Relaxed surfaces of K3BP2 (C2/c)

Miller indices refer to the conventional cell with roughly a = 9.4 Å, b = 8.9 Å, c = 9.0 Å, beta = 111.0°. A slab's termination, or an adsorbate's site, needn't be the most stable one. Unless it was free, the lattice is the bulk crystal's, which may come from another functional.

A (11-1) slab (4 B, 12 K and 8 P atoms), relaxed in r2SCAN:
24
Lattice="6.4361 0 0 2.0394 9.3834 0 0 0 25.9369" pbc="T T F"
K 6.771 7.213 8.101
P 3.792 8.531 8.438
K 3.196 5.151 8.796
K 4.905 1.2 9.045
P 6.53 4.164 9
B 2.741 8.304 9.838
B 5.419 3.889 10.343
K 1.386 1.706 11.02
P 8.088 8.108 11.234
K 4.967 6.928 11.468
P 4.222 3.544 11.607
K 1.175 4.906 12.413
K 4.59 0.811 13.523
P 1.543 2.173 14.33
K 2.837 8.173 14.469
P 6.152 6.992 14.703
K 4.379 4.011 14.917
B 6.782 1.828 15.594
B 5.064 6.797 16.099
P 5.671 1.553 16.937
K 7.297 4.517 16.892
K 2.569 0.566 17.141
P 4.012 6.57 17.499
K 7.469 7.888 17.836

A (010) slab (6 B, 18 K and 12 P atoms), relaxed in r2SCAN:
36
Lattice="9.0197 0 0 -3.3894 8.6994 0 0 0 27.9523" pbc="T T F"
K 3.833 1.857 7.972
K 6.307 6.843 7.972
K 0.56 4.35 8.844
P 6.501 3.306 9.31
B 5.07 4.35 9.286
P 3.639 5.394 9.31
P 0.933 1.174 9.724
P 0.188 7.525 9.724
B 2.255 0 9.789
K 6.765 0 10.177
K 3.671 2.639 11.395
K 6.469 6.06 11.395
K -0.833 2.503 12.209
K 1.954 6.196 12.209
K 2.255 0 13.043
B 6.765 0 13.683
P 5.376 1.095 13.721
P 4.765 7.605 13.721
P 1.949 3.255 14.231
P -0.829 5.444 14.231
B 0.56 4.35 14.27
K 5.07 4.35 14.91
K 8.158 1.846 15.743
K 1.982 6.853 15.743
K 3.654 1.71 16.557
K -2.533 6.989 16.557
K 0.56 4.35 17.776
P 6.392 3.176 18.228
B 5.07 4.35 18.163
P 3.748 5.524 18.228
P 0.824 1.044 18.642
P 0.297 7.655 18.642
B 2.255 0 18.666
K 6.765 0 19.108
K 3.492 2.493 19.98
K -2.371 6.207 19.98

A (22-1) slab (8 B, 24 K and 16 P atoms), relaxed in r2SCAN:
48
Lattice="6.4361 0 0 -2.0218 16.9178 0 0 0 28.6786" pbc="T T F"
K 2.96 4.938 7.835
P -0.186 4.111 8.009
K 0.073 7.247 8.048
P 3.468 8.304 8.785
K 1.008 1.243 8.876
B 5.091 3.263 9.032
P 3.888 2.476 10.078
B 2.426 7.654 10.055
K 0.167 10.079 10.092
K 4.656 5.783 11.018
P 1.74 12.955 11.061
K 2.063 16.238 11.151
K 0.909 3.66 11.303
P 1.347 7.042 11.335
K -1.608 13.874 11.315
P 1.079 0.269 12.073
K 3.075 9.887 12.114
B 0.663 12.175 12.218
K 4.133 1.918 13.297
P -0.511 11.377 13.286
B 4.413 16.475 13.284
P 5.809 4.777 14.148
K -0.131 8.182 14.135
K 0.254 14.61 14.294
K 2.482 5.954 14.385
K 2.868 12.381 14.544
P 3.364 15.786 14.53
K 0.625 1.727 15.382
B 4.76 4.088 15.394
P 3.247 9.186 15.392
B 2.074 8.389 16.461
P 3.68 3.376 16.605
K -0.339 10.676 16.564
P 1.39 13.521 17.344
K 4.344 6.689 17.364
K 1.828 16.903 17.376
K 0.673 4.325 17.528
P 0.997 7.608 17.618
K 4.517 14.78 17.66
P 0.871 1.169 18.601
K 2.57 10.484 18.587
B 0.311 12.909 18.623
B 6.103 0.383 19.646
K 3.751 2.402 19.803
P -0.731 12.259 19.893
K 2.663 13.316 20.631
P 2.923 16.452 20.67
K -0.223 15.626 20.844

A (110) slab (4 B, 12 K and 8 P atoms), relaxed in r2SCAN:
24
Lattice="6.4361 0 0 2.375 8.7014 0 0 0 26.1119" pbc="T T F"
K 3.344 6.041 7.759
P 6.207 0.361 8.063
K 2.894 1.1 8.263
B 7.443 7.852 8.651
K 6.509 3.388 9.173
P 6.253 6.703 9.306
P 3.45 3.894 10.317
K 3.271 7.316 10.917
B 2.385 2.814 11.236
K 4.674 0.73 11.403
K 6.491 5.005 12.117
P 1.35 1.753 12.203
P 8.158 7.324 13.909
K 3.017 4.073 13.995
K 4.834 8.348 14.709
B 7.123 6.264 14.876
K 6.238 1.762 15.195
P 6.058 5.183 15.795
P 3.255 2.374 16.806
K 3 5.689 16.939
B 2.065 1.226 17.461
K 6.615 7.977 17.849
P 0.927 0.015 18.049
K 6.164 3.036 18.353
